Relaxed structures: CaYPS

Biaxial strain was applied to CaYPS in the (100) plane. Positive strain is tensile. Indices refer to the conventional cell of the ordered crystal (P4/mmm). The atoms and the rest of the lattice relaxed, so that the only stress is the imposed one.

CaYPS (P4/mmm), -0.8% biaxial strain in the (100) plane, relaxed in PBEsol (GPAW):
{"group": "Pmmm", "cell": {"a": 3.932, "b": 3.984, "c": 5.597}, "sites": [["Ca", "1h", 0.5, 0.5, 0.5], ["P", "1f", 0.5, 0.5, 0], ["S", "1c", 0, 0, 0.5], ["Y", "1a", 0, 0, 0]]}

CaYPS (P4/mmm), -1.6% biaxial strain in the (100) plane, relaxed in PBEsol (GPAW):
{"group": "Pmmm", "cell": {"a": 3.9, "b": 4.005, "c": 5.552}, "sites": [["Ca", "1h", 0.5, 0.5, 0.5], ["P", "1f", 0.5, 0.5, 0], ["S", "1c", 0, 0, 0.5], ["Y", "1a", 0, 0, 0]]}

CaYPS (P4/mmm), -2.4% biaxial strain in the (100) plane, relaxed in PBEsol (GPAW):
{"group": "Pmmm", "cell": {"a": 3.868, "b": 4.026, "c": 5.506}, "sites": [["Ca", "1h", 0.5, 0.5, 0.5], ["P", "1f", 0.5, 0.5, 0], ["S", "1c", 0, 0, 0.5], ["Y", "1a", 0, 0, 0]]}

CaYPS (P4/mmm), -2.4% biaxial strain in the (100) plane, other dimensions held, relaxed in PBEsol (GPAW):
{"group": "Pmmm", "cell": {"a": 3.868, "b": 3.964, "c": 5.506}, "sites": [["Ca", "1h", 0.5, 0.5, 0.5], ["P", "1f", 0.5, 0.5, 0], ["S", "1c", 0, 0, 0.5], ["Y", "1a", 0, 0, 0]]}
